Relaxed structures: Fm-3m CoSi2(110) on R-3m B6O(01-12)

3 cells of CoSi2(110) on 2 of B6O(01-12), with [001] along [01-1-1]; the film is strained by −3.3% and −4.6% in the plane and +2.9% along its normal. The learned potential PET-MAD placed the film on the substrate, for up to three pairs of terminations. DFT then relaxed up to 6 Å on each side of the interface, with the rest of the substrate held and the rest of the film rigid, and the same atoms of each slab alone.

The interface (120 B, 21 Co, 20 O and 42 Si atoms), relaxed in r2SCAN+rVV10:
203
Lattice="5.1304 0 0 0 10.7454 0 0 0 44.8" pbc="T T F"
B 0.871 2.69 7.068
B 0.871 8.063 7.068
B 2.248 1.88 7.329
B 2.247 3.498 7.334
B 2.248 7.252 7.329
B 2.247 8.871 7.334
O 0.12 0.002 7.641
O 0.12 5.375 7.641
B 0.741 1.202 7.994
B 0.742 4.173 7.994
B 0.741 6.574 7.994
B 0.742 9.546 7.994
B 3.31 2.689 8.43
B 3.31 8.062 8.43
B 4.955 2.688 8.461
B 4.955 8.061 8.461
B 2.32 1.252 8.93
B 2.316 4.124 8.933
B 2.32 6.624 8.93
B 2.316 9.496 8.933
O 2.938 0 9.385
O 2.938 5.373 9.385
B 0.782 1.811 9.695
B 0.781 3.564 9.697
B 0.782 7.183 9.695
B 0.781 8.937 9.697
B 2.293 2.687 9.945
B 2.293 8.06 9.945
B 3.664 0.001 10.677
B 3.664 5.373 10.677
B 0.052 0.896 10.907
B 0.05 4.478 10.909
B 0.052 6.269 10.907
B 0.05 9.851 10.909
O 2.999 2.687 11.26
O 2.999 8.059 11.26
B 3.636 1.412 11.7
B 3.636 3.961 11.7
B 3.636 6.784 11.7
B 3.636 9.334 11.7
B 0.977 0 12.138
B 0.977 5.373 12.138
B 2.665 0 12.171
B 2.665 5.373 12.171
B 0.006 1.412 12.608
B 0.006 3.961 12.608
B 0.006 6.784 12.608
B 0.006 9.334 12.608
O 0.632 2.686 13.057
O 0.632 8.059 13.057
B 3.597 0.89 13.398
B 3.597 4.483 13.398
B 3.597 6.263 13.398
B 3.597 9.855 13.398
B 5.115 0 13.648
B 5.115 5.373 13.648
B 1.341 2.686 14.367
B 1.341 8.059 14.367
B 2.858 1.796 14.616
B 2.858 3.576 14.616
B 2.858 7.169 14.616
B 2.858 8.949 14.616
O 0.693 0 14.957
O 0.693 5.373 14.957
B 1.319 1.275 15.406
B 1.319 4.098 15.406
B 1.319 6.647 15.406
B 1.319 9.471 15.406
B 3.791 2.686 15.844
B 3.791 8.059 15.844
B 0.348 2.686 15.877
B 0.348 8.059 15.877
B 2.819 1.275 16.314
B 2.819 4.098 16.314
B 2.819 6.647 16.314
B 2.819 9.471 16.314
O 3.445 0 16.763
O 3.445 5.373 16.763
B 1.28 1.796 17.105
B 1.28 3.576 17.105
B 1.28 7.169 17.105
B 1.28 8.949 17.105
B 2.797 2.686 17.354
B 2.797 8.059 17.354
B 4.154 0 18.073
B 4.154 5.373 18.073
B 0.541 0.89 18.322
B 0.541 4.483 18.322
B 0.541 6.263 18.322
B 0.541 9.855 18.322
O 3.507 2.686 18.664
O 3.507 8.059 18.664
B 4.132 1.412 19.113
B 4.132 3.961 19.113
B 4.132 6.784 19.113
B 4.132 9.334 19.113
B 1.473 0 19.55
B 3.161 0 19.583
B 1.473 5.373 19.55
B 3.161 5.373 19.583
B 0.502 1.412 20.02
B 0.502 3.961 20.02
B 0.502 6.784 20.02
B 0.502 9.334 20.02
O 1.132 2.686 20.439
O 1.12 8.059 20.512
B 4.102 0.884 20.79
B 4.102 4.489 20.79
B 4.081 6.268 20.826
B 4.081 9.85 20.826
B 0.478 5.379 21.057
B 0.478 10.74 21.057
B 1.859 2.686 21.731
B 1.8 8.059 21.852
B 3.377 1.793 21.977
B 3.376 3.58 21.977
B 3.334 7.155 22.093
B 3.334 8.963 22.093
O 1.177 0.001 22.371
O 1.177 5.372 22.371
B 1.836 1.273 22.763
B 1.836 4.099 22.763
B 1.774 6.63 22.886
B 1.774 9.489 22.886
B 0.879 2.686 23.217
B 4.33 2.687 23.184
B 4.253 8.059 23.317
B 0.804 8.059 23.374
B 3.345 1.287 23.655
B 3.345 4.086 23.655
B 3.277 6.617 23.814
B 3.277 9.501 23.814
O 3.837 0.044 24.291
O 3.837 5.328 24.292
B 1.874 1.841 24.394
B 1.874 3.531 24.394
B 1.728 7.125 24.61
B 1.728 8.993 24.611
B 3.42 2.686 24.695
B 3.294 8.059 24.813
Si 4.113 0.504 26.066
Si 1.207 1.201 26.099
Si 1.208 4.171 26.099
Si 4.113 4.867 26.066
Co 4.519 2.686 26.484
Co 0.696 6.269 26.48
Si 1.866 8.059 26.514
Si 4.433 8.059 26.528
Co 0.697 9.849 26.481
Co 2.725 0.9 27.837
Co 2.725 4.471 27.838
Si 1.26 2.686 28.118
Si 4.285 6.194 28.233
Si 4.286 9.922 28.233
Co 3.027 8.058 28.389
Si 3.949 2.685 28.525
Si 1.633 6.306 28.46
Si 1.633 9.81 28.46
Si 1.626 0.939 30.153
Si 4.063 0.871 30.225
Co 0.25 2.685 30.203
Si 1.626 4.432 30.153
Si 4.063 4.499 30.224
Co 0.296 6.232 30.239
Co 0.296 9.883 30.239
Si 1.645 8.058 30.255
Si 4.15 8.058 30.316
Co 2.841 0.894 32.158
Si 1.512 2.684 32.158
Si 4.17 2.684 32.158
Co 2.841 4.476 32.158
Si 1.512 6.266 32.158
Si 4.17 6.266 32.158
Co 2.841 8.058 32.158
Si 1.512 9.848 32.158
Si 4.17 9.848 32.158
Si 1.598 0.893 34.05
Si 4.083 0.893 34.053
Co 0.275 2.683 34.11
Si 1.598 4.474 34.05
Si 4.083 4.474 34.053
Co 0.275 6.264 34.11
Si 1.598 8.056 34.05
Si 4.083 8.056 34.053
Co 0.275 9.846 34.11
Co 2.835 0.895 35.929
Co 2.835 4.477 35.929
Co 2.835 8.059 35.929
Si 1.502 2.687 36.047
Si 4.172 2.687 36.044
Si 1.502 6.269 36.047
Si 4.172 6.269 36.044
Si 1.502 9.85 36.047
Si 4.172 9.85 36.044
Si 1.632 0.897 37.906
Si 4.036 0.895 37.912
Co 0.268 2.687 37.948
Si 1.632 4.479 37.906
Si 4.036 4.477 37.912
Co 0.268 6.269 37.948
Si 1.632 8.06 37.906
Si 4.036 8.059 37.912
Co 0.268 9.85 37.948

The strained slab of Fm-3m CoSi2(110) alone (21 Co and 42 Si atoms), relaxed in r2SCAN+rVV10:
63
Lattice="5.1304 0 0 0 10.7454 0 0 0 25.6" pbc="T T F"
Co 0.427 2.679 6.944
Co 0.427 6.261 6.944
Co 0.427 9.842 6.944
Si 1.799 0.888 7.017
Si 4.186 0.888 7.018
Si 1.799 4.47 7.017
Si 4.186 4.47 7.018
Si 1.799 8.052 7.017
Si 4.186 8.052 7.018
Si 1.652 2.679 8.882
Si 4.334 2.679 8.882
Si 1.652 6.261 8.882
Si 4.334 6.261 8.882
Si 1.652 9.842 8.882
Si 4.334 9.842 8.882
Co 2.993 0.888 8.992
Co 2.993 4.47 8.992
Co 2.993 8.052 8.992
Co 0.429 2.679 10.841
Co 0.429 6.261 10.841
Co 0.429 9.842 10.841
Si 1.763 0.888 10.883
Si 4.224 0.888 10.882
Si 1.763 4.47 10.883
Si 4.224 4.47 10.882
Si 1.763 8.052 10.883
Si 4.224 8.052 10.882
Co 2.995 0.888 12.798
Si 1.665 2.678 12.798
Si 4.323 2.678 12.799
Co 2.995 4.47 12.798
Si 1.665 6.26 12.798
Si 4.323 6.26 12.799
Co 2.995 8.051 12.798
Si 1.665 9.842 12.798
Si 4.323 9.842 12.799
Si 1.751 0.886 14.691
Si 4.237 0.886 14.694
Si 1.751 4.468 14.691
Si 4.237 4.468 14.694
Si 1.751 8.05 14.691
Si 4.237 8.05 14.694
Co 0.429 2.676 14.751
Co 0.429 6.258 14.751
Co 0.429 9.84 14.751
Co 2.989 0.889 16.569
Co 2.989 4.471 16.569
Co 2.989 8.053 16.569
Si 1.655 2.68 16.688
Si 4.325 2.68 16.684
Si 1.655 6.262 16.688
Si 4.325 6.262 16.684
Si 1.655 9.844 16.688
Si 4.325 9.844 16.684
Si 1.785 0.89 18.547
Si 1.785 4.472 18.547
Si 1.785 8.054 18.547
Si 4.189 0.889 18.552
Co 0.421 2.68 18.588
Si 4.189 4.471 18.552
Co 0.421 6.262 18.588
Si 4.189 8.053 18.552
Co 0.421 9.844 18.588
